Relaxed structures: Ti3Nb3Ge4

In Ti3Nb3Ge4, one Ge atom in 12 (site 2 of 3) was replaced by Ga, Sn or Sb. All runs used one cell of 30 atoms, in which the atoms and the lattice relaxed.

Ti3Nb3Ge4 (C2), relaxed in r2SCAN:
{"group": "C2", "cell": {"a": 9.607, "b": 9.664, "c": 3.512, "beta": 90.01}, "sites": [["Ge", "2b", 0, 0.1953, 0.5], ["Ge", "2b", 0, 0.4541, 0.5], ["Ge", "4c", 0.1325, 0.8306, 0.4998], ["Nb", "2a", 0, 0.6567, 0], ["Nb", "4c", 0.2493, 0.5783, 0.4999], ["Ti", "2a", 0, 0.9975, 0], ["Ti", "4c", 0.1701, 0.3275, 0]]}

Ti3Nb3Ge4 (C2), relaxed in PBEsol:
{"group": "C2", "cell": {"a": 9.567, "b": 9.623, "c": 3.463, "beta": 90.01}, "sites": [["Ge", "2b", 0, 0.1948, 0.5], ["Ge", "2b", 0, 0.4545, 0.5], ["Ge", "4c", 0.133, 0.8306, 0.4998], ["Nb", "2a", 0, 0.6573, 0], ["Nb", "4c", 0.2493, 0.5783, 0.4999], ["Ti", "2a", 0, 0.9972, 0], ["Ti", "4c", 0.1698, 0.3273, 0]]}

Ti3Nb3Ge4 (C2), relaxed in HSE06:
{"group": "C2", "cell": {"a": 9.561, "b": 9.619, "c": 3.503, "beta": 90.02}, "sites": [["Ge", "2b", 0, 0.1954, 0.5], ["Ge", "2b", 0, 0.4544, 0.5], ["Ge", "4c", 0.1326, 0.8304, 0.4998], ["Nb", "2a", 0, 0.6568, 0], ["Nb", "4c", 0.2495, 0.5781, 0.4999], ["Ti", "2a", 0, 0.9975, 0], ["Ti", "4c", 0.1701, 0.3276, 0.0001]]}

Ga substituting for Ge (site 2 of 3) in Ti3Nb3Ge4 (C2), 1 in 12, relaxed in r2SCAN:
30
Lattice="3.4958 -4.8191 4.8371 -3.4958 4.8191 4.8371 -6.991 -4.8188 -4.8371" pbc="T T T"
Ti -6.985 -4.816 -4.821
Ge -5.238 -3.545 -3.194
Nb -6.987 -4.819 -1.522
Nb -3.5 -4.819 -1.522
Nb -5.242 -2.407 -0.761
Nb -1.749 -2.417 -0.757
Ti -6.997 -0.002 0.016
Ti -3.496 0 0.027
Ge -1.769 -4.818 0.444
Ga -5.243 -4.819 0.451
Ge -8.744 -1.273 1.643
Ge -5.246 -1.278 1.639
Ge -1.742 -1.271 1.641
Ge -5.249 1.271 1.641
Ge -1.745 1.278 1.639
Ti -3.488 -6.474 1.679
Ti -6.998 -3.164 1.679
Ti -3.491 -3.161 1.683
Ti 0.001 -3.183 1.66
Ge -5.243 -4.819 2.919
Ge -1.746 -4.815 2.946
Nb -3.496 0 3.329
Nb -5.243 -2.402 4.084
Nb -1.746 -2.402 4.081
Nb 1.747 -2.412 4.076
Nb -1.748 2.402 4.084
Ge -1.727 -0.001 5.281
Ti -0.004 -1.658 6.52
Ti -3.496 -1.636 6.497
Ge -1.749 -0.004 7.783

Ga substituting for Ge (site 2 of 3) in Ti3Nb3Ge4 (C2), 1 in 12, relaxed in PBEsol:
30
Lattice="3.4525 -4.7967 4.8137 -3.4525 4.7967 4.8137 -6.9036 -4.7957 -4.8137" pbc="T T T"
Ti -6.898 -4.793 -4.796
Ge -5.172 -3.524 -3.18
Nb -6.9 -4.795 -1.519
Nb -3.455 -4.797 -1.519
Nb -5.176 -2.395 -0.758
Nb -1.728 -2.405 -0.753
Ti -6.91 -0.002 0.018
Ti -3.452 0 0.029
Ga -5.178 -4.796 0.446
Ge -1.747 -4.795 0.438
Ge -8.636 -1.271 1.634
Ge -5.18 -1.276 1.63
Ge -1.719 -1.269 1.632
Ge -5.185 1.27 1.632
Ge -1.724 1.277 1.63
Ti -3.444 -6.442 1.674
Ti 0.001 -3.17 1.653
Ti -6.911 -3.15 1.674
Ti -3.447 -3.147 1.676
Ge -5.178 -4.796 2.91
Ge -1.724 -4.793 2.936
Nb -3.452 0 3.309
Nb -5.178 -2.391 4.063
Nb -1.724 -2.391 4.06
Nb 1.725 -2.401 4.055
Nb -1.726 2.391 4.063
Ge -1.705 -0.001 5.252
Ti -3.453 -1.626 6.467
Ti -0.005 -1.649 6.49
Ge -1.727 -0.003 7.75

Ga substituting for Ge (site 2 of 3) in Ti3Nb3Ge4 (C2), 1 in 12, relaxed in HSE06:
30
Lattice="3.4862 -4.7976 4.8165 -3.4862 4.7976 4.8165 -6.9719 -4.7972 -4.8165" pbc="T T T"
Ti -6.967 -4.795 -4.799
Ge -5.223 -3.528 -3.178
Nb -6.969 -4.798 -1.52
Nb -3.489 -4.797 -1.52
Nb -5.228 -2.392 -0.758
Nb -1.744 -2.403 -0.752
Ti -6.977 -0.002 0.018
Ti -3.486 0 0.028
Ga -5.229 -4.797 0.445
Ge -1.765 -4.796 0.437
Ge -8.721 -1.269 1.638
Ge -5.232 -1.274 1.633
Ge -1.738 -1.266 1.636
Ge -5.234 1.266 1.636
Ge -1.74 1.274 1.633
Ti -3.477 -6.445 1.674
Ti 0.001 -3.17 1.651
Ti -6.981 -3.149 1.674
Ti -3.481 -3.146 1.677
Ge -5.229 -4.797 2.908
Ge -1.741 -4.793 2.932
Nb -3.486 0 3.314
Nb -5.229 -2.393 4.068
Nb -1.742 -2.394 4.064
Nb 1.742 -2.406 4.058
Nb -1.743 2.394 4.068
Ge -1.721 -0.001 5.254
Ti -0.005 -1.651 6.494
Ti -3.487 -1.627 6.468
Ge -1.745 -0.004 7.749

Sn substituting for Ge (site 2 of 3) in Ti3Nb3Ge4 (C2), 1 in 12, relaxed in r2SCAN:
30
Lattice="3.5202 -4.8402 4.8612 -3.5202 4.8402 4.8612 -7.0426 -4.8418 -4.8612" pbc="T T T"
Ge -5.265 -3.563 -3.222
Nb -5.269 -2.369 -0.798
Nb -1.768 -2.435 -0.767
Ti -7.02 -0.006 0.035
Ti -3.521 -0.001 0.02
Ti -0.022 0.005 0.035
Sn -5.282 -4.842 0.449
Ge -1.782 -4.84 0.436
Ge -8.819 -1.28 1.639
Ge -5.267 -1.299 1.634
Ge -1.762 -1.279 1.634
Ge -5.28 1.278 1.634
Ge -1.775 1.298 1.634
Ti -3.487 -3.162 1.748
Ti 0 -3.201 1.656
Ti -3.487 -6.524 1.753
Ti -7.077 -3.159 1.753
Ge -5.282 -4.842 3.04
Ge -1.748 -4.818 2.955
Nb -7.001 -0.005 3.255
Nb -3.521 -0.001 3.337
Nb -0.041 0.004 3.255
Nb 1.747 -2.472 4.063
Nb -5.281 -2.405 4.105
Nb -1.754 -2.406 4.094
Nb -1.761 2.404 4.105
Ge -1.739 -0.002 5.297
Ti -3.521 -1.64 6.517
Ti -0.035 -1.679 6.609
Ge -1.774 -0.023 7.816

Sn substituting for Ge (site 2 of 3) in Ti3Nb3Ge4 (C2), 1 in 12, relaxed in PBEsol:
30
Lattice="3.4706 -4.8206 4.841 -3.4706 4.8206 4.841 -6.9426 -4.8217 -4.841" pbc="T T T"
Ge -5.189 -3.543 -3.212
Nb -5.193 -2.361 -0.796
Nb -1.744 -2.425 -0.764
Ti -6.92 -0.007 0.038
Ti -3.471 0 0.025
Ti -0.022 0.006 0.038
Sn -5.207 -4.821 0.443
Ge -1.761 -4.82 0.43
Ti 0 -3.19 1.649
Ge -8.695 -1.28 1.629
Ge -5.19 -1.299 1.625
Ge -1.737 -1.279 1.626
Ge -5.205 1.278 1.626
Ge -1.752 1.298 1.625
Ti -3.438 -3.152 1.748
Ti -3.439 -6.495 1.751
Ti -6.975 -3.148 1.751
Ge -1.721 -4.799 2.948
Ge -5.207 -4.821 3.032
Nb -6.904 -0.007 3.233
Nb -0.038 0.006 3.233
Nb -3.471 0 3.318
Nb 1.722 -2.46 4.045
Nb -5.207 -2.395 4.087
Nb -1.727 -2.396 4.077
Nb -1.735 2.394 4.087
Ge -1.711 -0.001 5.271
Ti -3.471 -1.632 6.49
Ti -0.033 -1.669 6.589
Ge -1.75 -0.023 7.789

Sn substituting for Ge (site 2 of 3) in Ti3Nb3Ge4 (C2), 1 in 12, relaxed in HSE06:
30
Lattice="3.5141 -4.8148 4.836 -3.5141 4.8148 4.836 -7.0313 -4.817 -4.836" pbc="T T T"
Ge -5.257 -3.544 -3.203
Nb -5.261 -2.355 -0.792
Nb -1.764 -2.42 -0.762
Ti -7.009 -0.006 0.034
Ti -3.515 -0.001 0.019
Ti -0.022 0.005 0.034
Sn -5.274 -4.817 0.444
Ge -1.779 -4.814 0.431
Ti 0 -3.185 1.646
Ge -8.805 -1.274 1.633
Ge -5.259 -1.293 1.628
Ge -1.76 -1.273 1.627
Ge -5.271 1.271 1.627
Ge -1.772 1.291 1.628
Ti -3.482 -6.489 1.74
Ti -7.066 -3.145 1.74
Ti -3.483 -3.147 1.736
Ge -1.745 -4.793 2.939
Ge -5.274 -4.817 3.023
Nb -6.991 -0.005 3.241
Nb -0.04 0.004 3.241
Nb -3.515 -0.001 3.32
Nb 1.745 -2.462 4.044
Nb -5.272 -2.395 4.086
Nb -1.752 -2.396 4.074
Nb -1.758 2.393 4.086
Ge -1.738 -0.002 5.267
Ti -3.516 -1.632 6.482
Ti -0.034 -1.669 6.572
Ge -1.771 -0.024 7.775

Sb substituting for Ge (site 2 of 3) in Ti3Nb3Ge4 (C2), 1 in 12, relaxed in r2SCAN:
30
Lattice="3.53 -4.8305 4.8608 -3.53 4.8305 4.8608 -7.0616 -4.8316 -4.8608" pbc="T T T"
Ge -5.284 -3.553 -3.227
Nb -5.285 -2.372 -0.796
Nb -1.77 -2.431 -0.768
Ti -7.03 -0.004 0.045
Ti -3.531 0 0.021
Ti -0.031 0.004 0.045
Sb -5.296 -4.831 0.44
Ge -1.771 -4.831 0.436
Ge -8.839 -1.28 1.633
Ge -5.276 -1.296 1.633
Ge -1.773 -1.283 1.631
Ge -5.288 1.282 1.631
Ge -1.785 1.295 1.633
Ti -3.5 -6.502 1.747
Ti -7.092 -3.16 1.747
Ti -3.498 -3.169 1.741
Ti 0 -3.189 1.662
Ge -1.751 -4.811 2.957
Ge -5.296 -4.831 3.073
Nb -7.013 -0.004 3.253
Nb -3.531 0 3.33
Nb -0.048 0.003 3.253
Nb 1.753 -2.46 4.064
Nb -5.294 -2.399 4.101
Nb -1.761 -2.401 4.092
Nb -1.768 2.398 4.101
Ge -1.761 0 5.296
Ti -3.531 -1.642 6.523
Ti -0.033 -1.662 6.602
Ge -1.78 -0.02 7.818

Sb substituting for Ge (site 2 of 3) in Ti3Nb3Ge4 (C2), 1 in 12, relaxed in PBEsol:
30
Lattice="3.4822 -4.809 4.8389 -3.4822 4.809 4.8389 -6.9665 -4.8106 -4.8389" pbc="T T T"
Ge -5.212 -3.532 -3.216
Nb -5.213 -2.364 -0.794
Nb -1.748 -2.42 -0.766
Ti -6.935 -0.005 0.047
Ti -3.483 -0.001 0.024
Ti -0.031 0.004 0.047
Sb -5.225 -4.81 0.436
Ge -1.749 -4.81 0.431
Ge -8.72 -1.279 1.623
Ge -5.204 -1.295 1.624
Ge -1.75 -1.282 1.622
Ge -5.216 1.281 1.622
Ge -1.762 1.294 1.624
Ti -3.455 -6.47 1.744
Ti -6.995 -3.151 1.744
Ti -3.453 -3.161 1.739
Ti -0.001 -3.178 1.656
Ge -1.726 -4.791 2.949
Ge -5.225 -4.81 3.062
Nb -6.921 -0.006 3.232
Nb -0.045 0.005 3.232
Nb -3.483 -0.001 3.309
Nb 1.729 -2.446 4.044
Nb -5.224 -2.389 4.081
Nb -1.736 -2.39 4.073
Nb -1.742 2.388 4.081
Ge -1.734 0 5.27
Ti -3.482 -1.632 6.495
Ti -0.031 -1.649 6.578
Ge -1.757 -0.02 7.788

Sb substituting for Ge (site 2 of 3) in Ti3Nb3Ge4 (C2), 1 in 12, relaxed in HSE06:
30
Lattice="3.5231 -4.8048 4.8352 -3.5231 4.8048 4.8352 -7.0475 -4.8057 -4.8352" pbc="T T T"
Ge -5.274 -3.533 -3.208
Nb -5.274 -2.358 -0.789
Nb -1.766 -2.415 -0.763
Ti -7.017 -0.004 0.044
Ti -3.524 0 0.019
Ti -0.03 0.004 0.044
Sb -5.286 -4.806 0.435
Ge -1.766 -4.805 0.43
Ge -8.82 -1.274 1.628
Ge -5.266 -1.289 1.628
Ge -1.769 -1.277 1.625
Ge -5.278 1.276 1.625
Ge -1.781 1.288 1.628
Ti -3.495 -6.468 1.733
Ti -3.492 -3.152 1.727
Ti 0.001 -3.171 1.653
Ti -7.076 -3.143 1.733
Ge -1.748 -4.786 2.941
Ge -5.286 -4.806 3.053
Nb -7.001 -0.004 3.24
Nb -0.046 0.004 3.24
Nb -3.524 0 3.312
Nb 1.75 -2.448 4.046
Nb -5.282 -2.389 4.081
Nb -1.758 -2.391 4.072
Nb -1.765 2.388 4.081
Ge -1.758 -0.001 5.265
Ti -3.525 -1.634 6.488
Ti -0.032 -1.653 6.562
Ge -1.776 -0.02 7.776
